Relaxed surfaces of NiFe2Ga4 (I4/mmm)

Miller indices refer to the conventional cell with roughly a = 5.8 Å, c = 5.7 Å. A slab's termination, or an adsorbate's site, needn't be the most stable one. Unless it was free, the lattice is the bulk crystal's, which may come from another functional.

A (101) slab (6 Fe, 12 Ga and 3 Ni atoms, net moment 0.3 μB), relaxed in r2SCAN with the first 7 atoms held:
21
Lattice="4.9954 0 0 -1.644 4.7171 0 0 0 24.3201" pbc="T T F"
Ga 0.79 1.213 11.142
Fe -0.032 3.572 11.142
Ga 2.466 3.572 11.142
Ga 2.434 0.045 13.178
Ni 4.932 0.045 13.178
Fe 1.612 2.404 13.178
Ga 4.11 2.404 13.178
Ga 0.845 1.232 6.971
Ga 2.466 3.513 6.971
Fe 3.317 1.193 7.14
Fe 4.957 0.027 9.034
Ga -0.828 2.406 9.098
Ga 0.807 4.708 9.098
Ni 1.664 2.367 9.153
Ga 0.755 1.25 15.201
Fe 3.255 1.236 15.248
Ga 2.42 3.593 15.201
Fe 4.808 0.133 17.208
Ni 1.754 2.303 17.177
Ga -0.785 2.527 17.305
Ga 0.707 4.627 17.305

A (110) slab (6 Fe, 12 Ga and 3 Ni atoms, net moment 0.7 μB), relaxed in r2SCAN with the first 7 atoms held:
21
Lattice="4.9954 0 0 -1.7075 4.6945 0 0 0 24.3692" pbc="T T F"
Ga 0.822 1.174 11.162
Fe 3.32 1.174 11.162
Fe -0.032 3.521 11.162
Ga 2.466 3.521 11.162
Ni 0 0 13.208
Ga 2.498 0 13.208
Ga -0.854 2.347 13.208
Ga 0.795 0.989 6.966
Fe 0.208 3.353 7.05
Ga 2.631 3.609 6.966
Fe 3.224 1.241 7.152
Ga -0.851 2.357 9.126
Ni 1.636 2.353 9.081
Ga 0.782 4.689 9.126
Ga 0.815 1.161 15.221
Ga 2.476 3.532 15.221
Fe 3.319 1.174 15.268
Fe -0.028 3.518 15.268
Ni 1.648 2.345 17.157
Ga -0.85 2.345 17.347
Ga 0.793 4.692 17.347

A (112) slab (10 Fe, 20 Ga and 5 Ni atoms), relaxed in r2SCAN:
35
Lattice="4.9954 0 0 0 8.1833 0 0 0 25.8763" pbc="T T F"
Ga 2.559 6.224 7.004
Fe 0.063 6.166 7.222
Ga 0.7 0.145 8.208
Ga 0.976 4.06 8.174
Ni 3.18 8.149 8.402
Ga 4.18 2.011 9.261
Fe 1.718 2.073 9.33
Fe 1.594 6.155 9.42
Ga 4.095 6.13 9.477
Ni 4.944 4.007 10.493
Ga 2.401 0.001 10.643
Ga 2.452 4.084 10.591
Fe 3.272 2.041 11.739
Ga 0.767 2.04 11.768
Ga 0.746 6.095 11.752
Fe 3.242 6.118 11.793
Ga 4.079 4.074 12.937
Ni 1.581 8.157 12.937
Ga 4.079 8.178 12.937
Ga 2.396 2.04 14.107
Fe 4.887 2.041 14.135
Ga 2.416 6.095 14.123
Fe 4.916 6.118 14.082
Ga 0.761 0.001 15.232
Ga 0.711 4.084 15.284
Ni 3.214 4.007 15.382
Ga 4.063 6.13 16.398
Fe 1.445 2.073 16.544
Fe 1.569 6.155 16.454
Ga 3.978 2.011 16.614
Ni 4.978 8.149 17.472
Ga 2.463 0.145 17.666
Ga 2.187 4.06 17.701
Fe 3.1 6.166 18.653
Ga 0.604 6.224 18.871

A (211) slab (10 Fe, 20 Ga and 5 Ni atoms, net moment 0.6 μB), relaxed in r2SCAN with the first 11 atoms held:
35
Lattice="4.9954 0 0 -0.0635 8.1442 0 0 0 25.9327" pbc="T T F"
Ga 0.854 0.026 11.787
Ni 3.351 0.026 11.787
Ga 0.822 4.098 11.787
Fe 3.32 4.098 11.787
Fe 1.676 2.069 12.966
Ga 4.173 2.069 12.966
Ga 4.142 6.141 12.966
Fe 0.032 0.039 14.146
Ga 2.529 0.039 14.146
Ni 0 4.111 14.146
Ga 2.498 4.111 14.146
Ga 2.888 8.002 7.066
Ni 0.45 0.094 7.428
Ga 0.754 2.332 8.149
Ga 0.973 6.069 8.216
Fe 3.219 2.015 8.274
Ga 4.163 4.067 9.348
Fe 1.723 0.049 9.438
Ni 1.712 4.135 9.393
Ga 4.205 0.034 9.493
Ga 2.473 2.086 10.63
Fe -0.026 6.106 10.575
Ga 2.476 6.125 10.639
Ga 0.855 2.11 15.301
Fe 3.321 6.107 15.35
Ga 0.813 6.172 15.319
Ga 4.14 0.046 16.469
Ni 1.648 0.105 16.453
Fe 1.575 4.184 16.544
Ga 4.132 4.13 16.673
Fe 0.178 1.988 17.671
Ga 2.62 2.26 17.663
Ga 2.396 6.179 17.718
Fe 3.103 0.133 18.721
Ga 0.56 7.954 18.862
